Relaxed structures from a DFT study of the reaction Si-H* + Ti(NMe2)4 → Si-Ti(NMe2)3* + HNMe2 (ligand exchange on a hydrogen-ended surface) on Si(100)-(2×1), with one H on each dimer atom

They can include metastable forms and reference structures, such as a clean host or a free molecule. Learned potentials proposed many of the starting structures, and made any amorphous part.

A slab (C8H48N4Si56Ti), relaxed in r2SCAN+rVV10 with the first 32 atoms held:
117
Lattice="10.8715 0 0 0 10.8715 0 0 0 30" pbc="T T F"
H 0.806 0.806 6.005
H 6.239 0.804 6
H 1.912 1.912 6.005
H 7.35 1.914 6
H 3.524 3.524 6.005
H 8.957 3.522 6
H 4.63 4.63 6.005
H 10.068 4.632 6
H 0.804 6.239 6
H 6.242 6.242 6.005
H 7.348 7.348 6.005
H 1.914 7.35 6
H 3.522 8.957 6
H 8.959 8.959 6.005
H 4.632 10.068 6
H 10.066 10.066 6.005
Si 0 0 6.928
Si 5.436 0 6.928
Si 2.718 2.718 6.928
Si 8.154 2.718 6.928
Si 0 5.436 6.928
Si 5.436 5.436 6.928
Si 2.718 8.154 6.928
Si 8.154 8.154 6.928
Si 4.077 1.359 8.287
Si 9.513 1.359 8.287
Si 1.359 4.077 8.287
Si 6.795 4.077 8.287
Si 4.077 6.795 8.287
Si 9.513 6.795 8.287
Si 1.359 9.513 8.287
Si 6.795 9.513 8.287
Si 8.13 0.026 9.644
Si 5.462 2.692 9.642
Si 10.848 2.74 9.644
Si 8.177 5.411 9.643
Si 2.696 5.458 9.643
Si 0.02 8.133 9.643
Si 5.412 8.177 9.643
Si 2.741 10.849 9.644
Si 1.358 1.358 10.919
Si 4.08 4.073 10.913
Si 6.794 6.794 10.914
Si 9.512 9.518 10.919
Si 6.798 1.362 11.089
Si 9.508 4.071 11.085
Si 1.356 6.795 11.079
Si 4.08 9.517 11.084
Si -0.001 0.002 12.241
Si 2.721 2.717 12.229
Si 5.44 5.429 12.229
Si 8.146 8.16 12.228
Si 5.44 0.004 12.489
Si 8.155 2.716 12.5
Si 10.867 5.433 12.476
Si 2.715 8.157 12.474
Si 9.59 1.277 13.745
Si 4.003 1.438 13.727
Si 1.433 4 13.714
Si 6.719 4.157 13.74
Si 4.147 6.717 13.701
Si 9.433 6.873 13.706
Si 6.874 9.441 13.733
Si 1.287 9.587 13.726
Si 2.22 0.503 14.946
Si 0.522 2.209 14.943
Si 4.911 3.242 14.941
Si 3.212 4.942 14.93
Si 7.642 5.967 14.936
Si 5.925 7.645 14.924
Si 10.371 8.644 14.935
Si 8.67 10.35 14.963
H 2.602 0.13 16.342
H 0.18 2.602 16.34
H 5.257 2.887 16.348
H 2.836 5.325 16.325
H 8.023 5.651 16.343
H 5.519 7.981 16.319
H 10.758 8.223 16.314
H 8.305 10.714 16.366
H 5.895 10.411 16.59
H 7.564 3.257 16.709
H 8.836 2.099 17.128
H 5.513 1.014 17.497
C 8.278 2.965 17.495
H 0.095 10.658 17.548
H 8.99 3.798 17.612
C 5.702 10.817 17.597
H 7.392 8.641 17.9
H 4.782 10.334 17.962
H 9.771 9.536 18.213
C 10.486 10.315 18.482
N 6.805 10.593 18.493
H 6.093 4.109 18.568
H 0.457 1.94 18.672
N 7.605 2.649 18.735
C 7.045 9.198 18.786
H 0.405 9.854 19.094
N 9.836 0.526 19.17
H 6.138 8.698 19.155
C 6.872 3.77 19.268
Ti 7.969 0.909 19.427
C 10.766 1.571 19.544
H 7.53 4.633 19.456
H 7.815 9.094 19.56
H 10.238 2.425 19.98
H 6.391 3.496 20.208
H 0.628 1.217 20.283
H 5.458 0.494 20.875
N 7.47 0.921 21.276
C 6.116 0.684 21.724
H 9.394 1.299 22.025
H 5.718 1.549 22.276
C 8.374 1.146 22.381
H 6.06 10.689 22.401
H 8.081 2.03 22.968
H 8.386 0.289 23.071

A slab (C8H48N4Si56Ti), relaxed in r2SCAN+rVV10 with the first 32 atoms held:
117
Lattice="10.8715 0 0 0 10.8715 0 0 0 30" pbc="T T F"
H 0.806 0.806 6.005
H 6.239 0.804 6
H 1.912 1.912 6.005
H 7.35 1.914 6
H 3.524 3.524 6.005
H 8.957 3.522 6
H 4.63 4.63 6.005
H 10.068 4.632 6
H 0.804 6.239 6
H 6.242 6.242 6.005
H 7.348 7.348 6.005
H 1.914 7.35 6
H 3.522 8.957 6
H 8.959 8.959 6.005
H 4.632 10.068 6
H 10.066 10.066 6.005
Si 0 0 6.928
Si 5.436 0 6.928
Si 2.718 2.718 6.928
Si 8.154 2.718 6.928
Si 0 5.436 6.928
Si 5.436 5.436 6.928
Si 2.718 8.154 6.928
Si 8.154 8.154 6.928
Si 4.077 1.359 8.287
Si 9.513 1.359 8.287
Si 1.359 4.077 8.287
Si 6.795 4.077 8.287
Si 4.077 6.795 8.287
Si 9.513 6.795 8.287
Si 1.359 9.513 8.287
Si 6.795 9.513 8.287
Si 8.131 0.024 9.646
Si 5.463 2.691 9.64
Si 10.847 2.741 9.644
Si 8.177 5.413 9.643
Si 2.694 5.46 9.643
Si 0.019 8.134 9.643
Si 5.413 8.176 9.644
Si 2.742 10.848 9.643
Si 1.358 1.357 10.916
Si 4.082 4.073 10.909
Si 6.796 6.795 10.919
Si 9.511 9.515 10.923
Si 6.797 1.361 11.088
Si 9.509 4.076 11.085
Si 1.353 6.798 11.08
Si 4.079 9.516 11.084
Si 0.002 0.001 12.239
Si 2.723 2.717 12.222
Si 5.441 5.426 12.227
Si 8.149 8.158 12.239
Si 5.439 0.002 12.489
Si 8.153 2.719 12.495
Si 10.864 5.439 12.48
Si 2.713 8.158 12.476
Si 9.591 1.282 13.734
Si 4 1.438 13.723
Si 1.438 4.004 13.703
Si 6.718 4.156 13.741
Si 4.146 6.713 13.696
Si 9.431 6.873 13.729
Si 6.87 9.441 13.739
Si 1.286 9.589 13.732
Si 2.217 0.51 14.947
Si 0.522 2.219 14.929
Si 4.912 3.234 14.943
Si 3.215 4.938 14.928
Si 5.915 7.645 14.928
Si 10.369 8.656 14.949
Si 7.634 5.96 14.952
Si 8.672 10.359 14.954
H 2.603 0.144 16.344
H 0.174 2.643 16.314
H 5.257 2.863 16.347
H 2.833 5.323 16.321
H 5.471 7.987 16.308
H 10.743 8.274 16.345
H 8.009 5.614 16.355
H 8.329 10.731 16.359
H 5.93 10.605 16.688
H 7.493 3.164 16.996
H 8.69 1.874 17.142
H 7.557 8.718 17.356
C 8.308 2.778 17.628
H 9.115 3.527 17.616
C 5.805 10.776 17.772
H 5.583 0.962 17.921
H 0.371 10.574 17.938
H 10.672 1.374 18.099
H 4.925 10.192 18.083
C 7.292 8.991 18.392
N 6.98 10.395 18.517
C 0.092 0.487 18.663
H 6.434 8.362 18.676
N 7.853 2.492 18.968
H 8.138 8.721 19.026
H 6.423 4.038 19.057
H 1.004 0.74 19.226
N 9.9 0.056 19.537
Ti 8.081 0.694 19.568
C 7.288 3.651 19.617
H 8.019 4.471 19.687
H 10.592 8.94 19.768
C 10.309 9.818 20.37
H 6.956 3.398 20.624
H 9.501 9.518 21.042
H 0.31 10.079 20.989
H 5.685 10.274 21.066
N 7.404 0.549 21.34
H 9.083 1.669 21.925
C 6.253 10.737 21.873
H 5.587 0.556 22.412
C 8.211 1.177 22.366
H 6.544 9.95 22.586
H 7.642 1.94 22.918
H 8.578 0.444 23.1

A slab (C8H48N4Si56Ti), relaxed in r2SCAN+rVV10 with the first 32 atoms held:
117
Lattice="10.8715 0 0 0 10.8715 0 0 0 30" pbc="T T F"
H 0.806 0.806 6.005
H 6.239 0.804 6
H 1.912 1.912 6.005
H 7.35 1.914 6
H 3.524 3.524 6.005
H 8.957 3.522 6
H 4.63 4.63 6.005
H 10.068 4.632 6
H 0.804 6.239 6
H 6.242 6.242 6.005
H 7.348 7.348 6.005
H 1.914 7.35 6
H 3.522 8.957 6
H 8.959 8.959 6.005
H 4.632 10.068 6
H 10.066 10.066 6.005
Si 0 0 6.928
Si 5.436 0 6.928
Si 2.718 2.718 6.928
Si 8.154 2.718 6.928
Si 0 5.436 6.928
Si 5.436 5.436 6.928
Si 2.718 8.154 6.928
Si 8.154 8.154 6.928
Si 4.077 1.359 8.287
Si 9.513 1.359 8.287
Si 1.359 4.077 8.287
Si 6.795 4.077 8.287
Si 4.077 6.795 8.287
Si 9.513 6.795 8.287
Si 1.359 9.513 8.287
Si 6.795 9.513 8.287
Si 8.13 0.022 9.644
Si 5.461 2.693 9.642
Si 10.85 2.74 9.644
Si 8.177 5.411 9.642
Si 2.694 5.459 9.643
Si 0.023 8.133 9.643
Si 5.412 8.179 9.643
Si 2.741 10.849 9.644
Si 1.36 1.357 10.921
Si 4.077 4.074 10.913
Si 6.796 6.796 10.912
Si 9.513 9.514 10.921
Si 6.791 1.354 11.086
Si 9.512 4.074 11.081
Si 1.361 6.8 11.082
Si 4.077 9.517 11.087
Si 10.868 0.004 12.24
Si 2.727 2.712 12.234
Si 5.431 5.44 12.222
Si 8.153 8.151 12.232
Si 5.434 -0.001 12.497
Si 8.153 2.712 12.482
Si 0 5.438 12.474
Si 2.718 8.161 12.487
Si 9.582 1.282 13.737
Si 3.999 1.434 13.748
Si 1.439 4.007 13.705
Si 6.713 4.152 13.705
Si 4.158 6.725 13.722
Si 9.44 6.866 13.721
Si 6.876 9.432 13.728
Si 1.28 9.593 13.732
Si 0.503 2.236 14.934
Si 4.925 3.246 14.94
Si 3.218 4.94 14.932
Si 7.65 5.925 14.928
Si 5.956 7.636 14.943
Si 10.364 8.654 14.945
Si 2.192 0.518 14.958
Si 8.661 10.352 14.952
H 0.143 2.661 16.318
H 5.312 2.92 16.343
H 2.837 5.314 16.328
H 8.024 5.509 16.312
H 5.59 8.001 16.342
H 10.743 8.268 16.339
H 2.54 0.141 16.361
H 5.205 10.534 16.43
H 8.278 10.69 16.353
H 6.418 0.815 17.019
C 5.577 0.191 17.325
H 10.302 0.615 17.271
H 4.761 0.853 17.658
H 8.536 2.351 17.728
H 4.4 8.759 18.084
H 8.826 6.833 18.165
C 10.146 0.264 18.304
H 7.113 7.277 18.251
H 10.364 10.068 18.321
N 5.972 10.147 18.36
N 8.799 0.522 18.748
C 8.488 1.933 18.747
C 8.023 7.162 18.842
H 0.017 0.786 18.929
C 4.852 9.381 18.871
H 7.478 2.113 19.127
H 4.06 10.036 19.268
H 9.189 2.509 19.37
N 8.364 8.406 19.485
Ti 7.545 10.117 19.454
H 7.863 6.355 19.573
H 10.436 8.022 19.66
H 5.172 8.715 19.677
C 9.574 8.325 20.273
H 5.672 1.221 20.403
H 9.815 9.297 20.718
H 9.48 7.599 21.094
N 6.934 10.621 21.213
C 6.013 0.852 21.374
H 5.12 0.548 21.942
H 6.469 1.696 21.915
H 7.983 9.202 22.347
C 7.319 10.057 22.484
H 6.441 9.708 23.049
H 7.839 10.791 23.119

A slab (C8H48N4Si56Ti), relaxed in r2SCAN+rVV10 with the first 32 atoms held:
117
Lattice="10.8715 0 0 0 10.8715 0 0 0 30" pbc="T T F"
H 0.806 0.806 6.006
H 6.239 0.804 6
H 1.912 1.912 6.006
H 7.35 1.914 6
H 3.524 3.524 6.006
H 8.957 3.522 6
H 4.63 4.63 6.006
H 10.068 4.632 6
H 0.804 6.239 6
H 6.242 6.242 6.006
H 7.348 7.348 6.006
H 1.914 7.35 6
H 3.522 8.957 6
H 8.959 8.959 6.006
H 4.632 10.068 6
H 10.066 10.066 6.006
Si 0 0 6.928
Si 5.436 0 6.928
Si 2.718 2.718 6.928
Si 8.154 2.718 6.928
Si 0 5.436 6.928
Si 5.436 5.436 6.928
Si 2.718 8.154 6.928
Si 8.154 8.154 6.928
Si 4.077 1.359 8.287
Si 9.513 1.359 8.287
Si 1.359 4.077 8.287
Si 6.795 4.077 8.287
Si 4.077 6.795 8.287
Si 9.513 6.795 8.287
Si 1.359 9.513 8.287
Si 6.795 9.513 8.287
Si 8.131 0.022 9.646
Si 5.461 2.692 9.643
Si 10.847 2.742 9.643
Si 8.177 5.413 9.644
Si 2.694 5.46 9.643
Si 0.021 8.132 9.644
Si 5.414 8.177 9.644
Si 2.743 10.849 9.643
Si 1.359 1.359 10.914
Si 4.079 4.076 10.912
Si 6.797 6.797 10.919
Si 9.511 9.512 10.924
Si 6.796 1.357 11.087
Si 9.509 4.076 11.085
Si 1.356 6.797 11.083
Si 4.08 9.516 11.084
Si 0.001 0.004 12.233
Si 2.72 2.718 12.226
Si 5.437 5.432 12.227
Si 8.151 8.154 12.244
Si 5.439 -0.001 12.492
Si 8.153 2.716 12.489
Si 10.865 5.439 12.483
Si 2.718 8.158 12.478
Si 9.589 1.28 13.729
Si 4 1.439 13.724
Si 1.433 4.002 13.71
Si 6.716 4.152 13.727
Si 4.151 6.719 13.709
Si 9.434 6.87 13.736
Si 6.873 9.437 13.743
Si 1.286 9.592 13.722
Si 2.212 0.51 14.944
Si 0.511 2.218 14.935
Si 4.914 3.238 14.938
Si 3.214 4.938 14.929
Si 5.931 7.638 14.943
Si 10.373 8.663 14.944
Si 7.64 5.937 14.952
Si 8.67 10.363 14.957
H 2.601 0.13 16.335
H 0.143 2.626 16.322
H 5.266 2.884 16.342
H 2.836 5.317 16.324
H 8.013 5.544 16.344
H 5.509 7.997 16.328
H 10.766 8.294 16.337
H 8.334 10.739 16.363
H 7.88 2.249 16.55
H 6.039 0.563 17.245
H 8.282 8.005 17.254
C 8.046 2.396 17.633
H 10.801 10.822 17.72
H 9.097 2.645 17.783
H 7.018 9.114 17.801
H 7.437 3.264 17.928
C 7.791 8.427 18.15
H 1.003 1.282 18.176
C 6.302 0.866 18.273
N 7.697 1.225 18.393
H 5.644 1.704 18.546
C 0.498 0.38 18.552
H 7.291 7.587 18.658
H 10.306 7.725 18.662
H 1.28 10.527 18.829
H 6.057 0.029 18.938
N 8.733 9.097 19.005
Ti 8.698 0.074 19.546
C 9.759 8.199 19.491
N 10.499 0.687 19.667
H 9.332 7.389 20.102
H 10.485 8.737 20.105
H 0.819 2.228 20.476
C 0.339 1.283 20.772
H 7.15 2.135 21.011
H 1.136 0.62 21.143
N 7.98 0.235 21.31
H 10.526 1.488 21.594
C 7.239 1.379 21.793
H 8.651 9.217 21.926
H 6.226 1.097 22.117
C 8.094 10.072 22.313
H 7.107 9.71 22.637
H 7.737 1.841 22.658
H 8.615 10.439 23.21

A slab (C6H41N3Si56Ti), relaxed in r2SCAN+rVV10 with the first 32 atoms held:
107
Lattice="10.8715 0 0 0 10.8715 0 0 0 30" pbc="T T F"
H 0.806 0.806 6.005
H 6.239 0.804 6
H 1.912 1.912 6.005
H 7.35 1.914 6
H 3.524 3.524 6.005
H 8.957 3.522 6
H 4.63 4.63 6.005
H 10.068 4.632 6
H 0.804 6.239 6
H 6.242 6.242 6.005
H 7.348 7.348 6.005
H 1.914 7.35 6
H 3.522 8.957 6
H 8.959 8.959 6.005
H 4.632 10.068 6
H 10.066 10.066 6.005
Si 0 0 6.928
Si 5.436 0 6.928
Si 2.718 2.718 6.928
Si 8.154 2.718 6.928
Si 0 5.436 6.928
Si 5.436 5.436 6.928
Si 2.718 8.154 6.928
Si 8.154 8.154 6.928
Si 4.077 1.359 8.287
Si 9.513 1.359 8.287
Si 1.359 4.077 8.287
Si 6.795 4.077 8.287
Si 4.077 6.795 8.287
Si 9.513 6.795 8.287
Si 1.359 9.513 8.287
Si 6.795 9.513 8.287
Si 8.131 0.024 9.643
Si 5.465 2.687 9.64
Si 10.848 2.741 9.644
Si 8.176 5.414 9.648
Si 2.694 5.458 9.64
Si 0.016 8.134 9.642
Si 5.411 8.178 9.643
Si 2.744 10.849 9.646
Si 1.356 1.355 10.918
Si 4.079 4.068 10.903
Si 6.797 6.804 10.921
Si 9.508 9.516 10.922
Si 6.8 1.358 11.089
Si 9.51 4.072 11.088
Si 1.353 6.794 11.073
Si 4.085 9.516 11.09
Si 10.865 0.003 12.239
Si 2.72 2.717 12.223
Si 5.439 5.424 12.213
Si 8.137 8.179 12.248
Si 8.166 2.702 12.499
Si 10.865 5.441 12.479
Si 2.706 8.156 12.467
Si 5.457 10.865 12.5
Si 4.008 1.433 13.713
Si 1.433 4.001 13.712
Si 6.722 4.149 13.718
Si 4.141 6.71 13.679
Si 9.434 6.891 13.712
Si 1.27 9.578 13.721
Si 9.571 1.24 13.755
Si 6.907 9.475 13.785
Si 2.219 0.496 14.919
Si 0.52 2.194 14.914
Si 4.916 3.236 14.924
Si 3.218 4.938 14.923
Si 7.633 5.966 14.909
Si 5.919 7.638 14.892
Si 10.33 8.689 14.942
Si 8.633 10.42 15.134
H 2.587 0.134 16.326
H 0.222 2.551 16.331
H 5.283 2.871 16.325
H 2.851 5.325 16.321
H 7.98 5.659 16.329
H 5.487 7.875 16.299
H 10.776 8.204 16.285
H 7.677 2.559 16.523
H 9.119 3.574 16.61
C 8.39 3.023 17.219
H 5.026 10.135 17.189
H 6.55 9.316 17.511
Ti 8.294 0.333 17.685
H 7.831 3.752 17.822
C 5.835 10.038 17.924
H 0.052 10.716 17.887
N 9.033 2.021 18.042
N 6.485 0.433 18.176
H 4.729 1.592 18.196
H 0.159 9.012 18.328
H 10.764 3.123 18.51
C 10.617 9.978 18.639
C 5.628 1.409 18.799
H 5.417 9.601 18.843
N 9.171 9.923 18.754
H 6.155 2.354 18.927
C 9.954 2.569 19.004
H 9.043 7.925 19.399
H 10.396 1.775 19.605
H 0.21 10.26 19.594
H 9.442 3.268 19.68
C 8.721 8.932 19.7
H 5.297 1.061 19.788
H 7.634 8.937 19.774
H 9.133 9.123 20.701

A slab (C6H41N3Si56Ti), relaxed in r2SCAN+rVV10 with the first 32 atoms held:
107
Lattice="10.8715 0 0 0 10.8715 0 0 0 30" pbc="T T F"
H 0.806 0.806 6.005
H 6.239 0.804 6
H 1.912 1.912 6.005
H 7.35 1.914 6
H 3.524 3.524 6.005
H 8.957 3.522 6
H 4.63 4.63 6.005
H 10.068 4.632 6
H 0.804 6.239 6
H 6.242 6.242 6.005
H 7.348 7.348 6.005
H 1.914 7.35 6
H 3.522 8.957 6
H 8.959 8.959 6.005
H 4.632 10.068 6
H 10.066 10.066 6.005
Si 0 0 6.928
Si 5.436 0 6.928
Si 2.718 2.718 6.928
Si 8.154 2.718 6.928
Si 0 5.436 6.928
Si 5.436 5.436 6.928
Si 2.718 8.154 6.928
Si 8.154 8.154 6.928
Si 4.077 1.359 8.287
Si 9.513 1.359 8.287
Si 1.359 4.077 8.287
Si 6.795 4.077 8.287
Si 4.077 6.795 8.287
Si 9.513 6.795 8.287
Si 1.359 9.513 8.287
Si 6.795 9.513 8.287
Si 8.129 0.023 9.643
Si 5.466 2.689 9.64
Si 10.848 2.742 9.643
Si 8.177 5.409 9.646
Si 2.695 5.459 9.64
Si 0.02 8.137 9.642
Si 5.413 8.177 9.644
Si 2.739 10.849 9.648
Si 1.35 1.357 10.922
Si 4.085 4.074 10.903
Si 6.799 6.798 10.918
Si 9.509 9.517 10.921
Si 6.795 1.354 11.089
Si 9.509 4.069 11.09
Si 1.359 6.801 11.073
Si 4.082 9.516 11.088
Si 10.846 0.017 12.246
Si 2.731 2.715 12.215
Si 5.436 5.434 12.222
Si 8.152 8.159 12.24
Si 8.159 2.697 12.499
Si 10.869 5.448 12.467
Si 2.712 8.16 12.479
Si 5.451 10.86 12.5
Si 4.004 1.432 13.722
Si 1.444 4.014 13.68
Si 6.719 4.146 13.711
Si 4.153 6.721 13.71
Si 9.448 6.883 13.724
Si 1.262 9.592 13.71
Si 9.549 1.246 13.783
Si 6.914 9.454 13.754
Si 2.184 0.521 14.909
Si 0.512 2.236 14.89
Si 4.918 3.24 14.925
Si 3.215 4.937 14.923
Si 7.657 5.933 14.919
Si 5.959 7.633 14.912
Si 10.337 8.697 14.943
Si 8.607 10.392 15.134
H 2.488 0.17 16.328
H 0.269 2.667 16.296
H 5.287 2.88 16.328
H 2.831 5.306 16.321
H 8.017 5.56 16.326
H 5.6 7.935 16.328
H 10.825 8.259 16.287
H 5.642 0.504 16.517
H 4.598 9.952 16.556
C 5.146 10.662 17.19
H 9.009 3.074 17.325
H 9.791 1.522 17.603
Ti 7.824 10.674 17.693
H 4.41 0.355 17.78
H 8.179 8.036 17.823
C 9.073 2.235 18.028
N 6.112 9.989 18.03
N 7.786 1.605 18.221
H 6.672 3.39 18.227
H 9.884 7.832 18.227
H 4.962 8.274 18.447
C 8.944 8.281 18.57
N 9.072 9.719 18.731
C 6.808 2.476 18.822
H 5.845 1.972 18.902
H 9.492 2.608 18.974
C 5.523 9.064 18.965
H 0.215 9.737 19.334
H 8.656 7.799 19.515
H 6.295 8.598 19.576
H 4.821 9.581 19.634
C 10.101 10.091 19.668
H 10.144 0.302 19.78
H 7.124 2.782 19.829
H 9.913 9.652 20.658

A slab (C6H41N3Si56Ti), relaxed in r2SCAN+rVV10 with the first 32 atoms held:
107
Lattice="10.8715 0 0 0 10.8715 0 0 0 30" pbc="T T F"
H 0.806 0.806 6.005
H 6.239 0.804 6
H 1.912 1.912 6.005
H 7.35 1.914 6
H 3.524 3.524 6.005
H 8.957 3.522 6
H 4.63 4.63 6.005
H 10.068 4.632 6
H 0.804 6.239 6
H 6.242 6.242 6.005
H 7.348 7.348 6.005
H 1.914 7.35 6
H 3.522 8.957 6
H 8.959 8.959 6.005
H 4.632 10.068 6
H 10.066 10.066 6.005
Si 0 0 6.928
Si 5.436 0 6.928
Si 2.718 2.718 6.928
Si 8.154 2.718 6.928
Si 0 5.436 6.928
Si 5.436 5.436 6.928
Si 2.718 8.154 6.928
Si 8.154 8.154 6.928
Si 4.077 1.359 8.287
Si 9.513 1.359 8.287
Si 1.359 4.077 8.287
Si 6.795 4.077 8.287
Si 4.077 6.795 8.287
Si 9.513 6.795 8.287
Si 1.359 9.513 8.287
Si 6.795 9.513 8.287
Si 8.129 0.025 9.645
Si 5.461 2.692 9.645
Si 10.848 2.74 9.641
Si 8.176 5.409 9.645
Si 2.696 5.458 9.642
Si 0.02 8.134 9.642
Si 5.414 8.178 9.641
Si 2.744 10.849 9.645
Si 1.356 1.359 10.916
Si 4.078 4.075 10.916
Si 6.796 6.798 10.915
Si 9.51 9.516 10.919
Si 6.795 1.36 11.092
Si 9.504 4.062 11.086
Si 1.357 6.795 11.075
Si 4.092 9.522 11.085
Si 10.86 0.012 12.234
Si 2.717 2.716 12.23
Si 5.437 5.437 12.228
Si 8.144 8.164 12.233
Si 8.157 2.699 12.51
Si 10.863 5.43 12.464
Si 2.722 8.163 12.462
Si 5.454 10.87 12.507
Si 4 1.438 13.733
Si 1.419 4 13.707
Si 6.715 4.156 13.73
Si 4.151 6.735 13.704
Si 9.437 6.869 13.697
Si 1.285 9.59 13.695
Si 9.567 1.236 13.768
Si 6.917 9.458 13.76
Si 2.197 0.506 14.927
Si 0.5 2.207 14.929
Si 4.886 3.269 14.927
Si 3.191 4.963 14.913
Si 7.644 5.96 14.926
Si 5.943 7.657 14.921
Si 10.373 8.654 14.899
Si 8.671 10.348 15.095
H 10.848 8.188 16.237
H 2.541 0.129 16.334
H 0.183 2.584 16.34
H 5.211 2.949 16.348
H 2.821 5.334 16.314
H 8.015 5.617 16.334
H 5.563 7.984 16.329
H 7.524 2.305 16.364
H 5.988 0.767 16.494
H 4.859 10.303 16.683
H 8.863 3.377 16.755
C 5.517 0.118 17.236
C 8.11 2.709 17.193
Ti 8.334 10.688 17.681
H 7.443 3.319 17.819
H 4.885 0.743 17.882
N 8.746 1.65 17.942
N 6.511 10.253 17.984
H 9.906 7.453 18.129
H 0.735 9.094 18.205
H 8.207 7.907 18.256
H 5.297 8.595 18.464
N 9.564 9.501 18.474
H 0.349 10.792 18.487
H 10.42 2.757 18.6
C 9.204 8.108 18.659
C 0.083 9.772 18.771
C 9.585 2.168 19.003
C 5.911 9.363 18.953
H 9.994 1.361 19.613
H 6.673 8.864 19.553
H 5.256 9.921 19.638
H 9.005 2.823 19.668
H 9.209 7.827 19.722
H 0.304 9.639 19.839

A slab (C6H41N3Si56Ti), relaxed in r2SCAN+rVV10 with the first 32 atoms held:
107
Lattice="10.8715 0 0 0 10.8715 0 0 0 30" pbc="T T F"
H 0.806 0.806 6.006
H 6.239 0.804 6
H 1.912 1.912 6.006
H 7.35 1.914 6
H 3.524 3.524 6.006
H 8.957 3.522 6
H 4.63 4.63 6.006
H 10.068 4.632 6
H 0.804 6.239 6
H 6.242 6.242 6.006
H 7.348 7.348 6.006
H 1.914 7.35 6
H 3.522 8.957 6
H 8.959 8.959 6.006
H 4.632 10.068 6
H 10.066 10.066 6.006
Si 0 0 6.928
Si 5.436 0 6.928
Si 2.718 2.718 6.928
Si 8.154 2.718 6.928
Si 0 5.436 6.928
Si 5.436 5.436 6.928
Si 2.718 8.154 6.928
Si 8.154 8.154 6.928
Si 4.077 1.359 8.287
Si 9.513 1.359 8.287
Si 1.359 4.077 8.287
Si 6.795 4.077 8.287
Si 4.077 6.795 8.287
Si 9.513 6.795 8.287
Si 1.359 9.513 8.287
Si 6.795 9.513 8.287
Si 8.128 0.023 9.644
Si 5.465 2.689 9.64
Si 10.849 2.742 9.644
Si 8.177 5.41 9.646
Si 2.695 5.459 9.64
Si 0.02 8.136 9.641
Si 5.414 8.178 9.645
Si 2.741 10.849 9.648
Si 1.352 1.358 10.923
Si 4.083 4.073 10.904
Si 6.8 6.799 10.919
Si 9.509 9.515 10.92
Si 6.793 1.354 11.089
Si 9.509 4.068 11.089
Si 1.359 6.801 11.073
Si 4.085 9.518 11.089
Si 10.846 0.015 12.242
Si 2.731 2.714 12.221
Si 5.434 5.435 12.219
Si 8.154 8.159 12.242
Si 8.156 2.696 12.497
Si 10.868 5.447 12.467
Si 2.714 8.163 12.475
Si 5.452 10.862 12.507
Si 4.003 1.435 13.733
Si 1.44 4.013 13.683
Si 6.717 4.148 13.707
Si 4.152 6.724 13.706
Si 9.449 6.88 13.726
Si 1.265 9.594 13.706
Si 9.549 1.243 13.777
Si 6.92 9.455 13.759
Si 2.178 0.523 14.915
Si 0.501 2.236 14.89
Si 4.916 3.251 14.929
Si 3.211 4.944 14.921
Si 7.655 5.931 14.919
Si 5.957 7.634 14.909
Si 10.348 8.692 14.94
Si 8.624 10.386 15.135
H 2.477 0.161 16.333
H 0.226 2.663 16.291
H 5.289 2.915 16.337
H 2.829 5.316 16.319
H 8.011 5.545 16.322
H 5.588 7.945 16.321
H 10.838 8.262 16.287
H 4.703 10.147 16.405
H 5.85 0.615 16.48
C 5.254 10.799 17.097
H 4.522 0.534 17.649
H 7.93 7.936 17.643
Ti 7.884 10.568 17.71
H 9.461 2.9 17.767
H 10.071 1.255 17.92
H 9.608 7.509 17.983
N 6.107 10.035 17.978
N 8.017 1.469 18.324
H 7.066 3.344 18.252
H 4.783 8.43 18.297
C 9.371 1.979 18.355
C 8.729 8.023 18.39
N 9.015 9.417 18.683
H 6.048 1.996 18.794
C 7.053 2.413 18.835
C 5.398 9.145 18.859
H 8.4 7.485 19.29
H 0.152 9.161 19.25
H 9.698 2.195 19.383
H 6.1 8.586 19.479
H 4.726 9.708 19.521
C 10.084 9.581 19.635
H 7.276 2.673 19.88
H 10.244 10.636 19.856
H 9.855 9.066 20.579
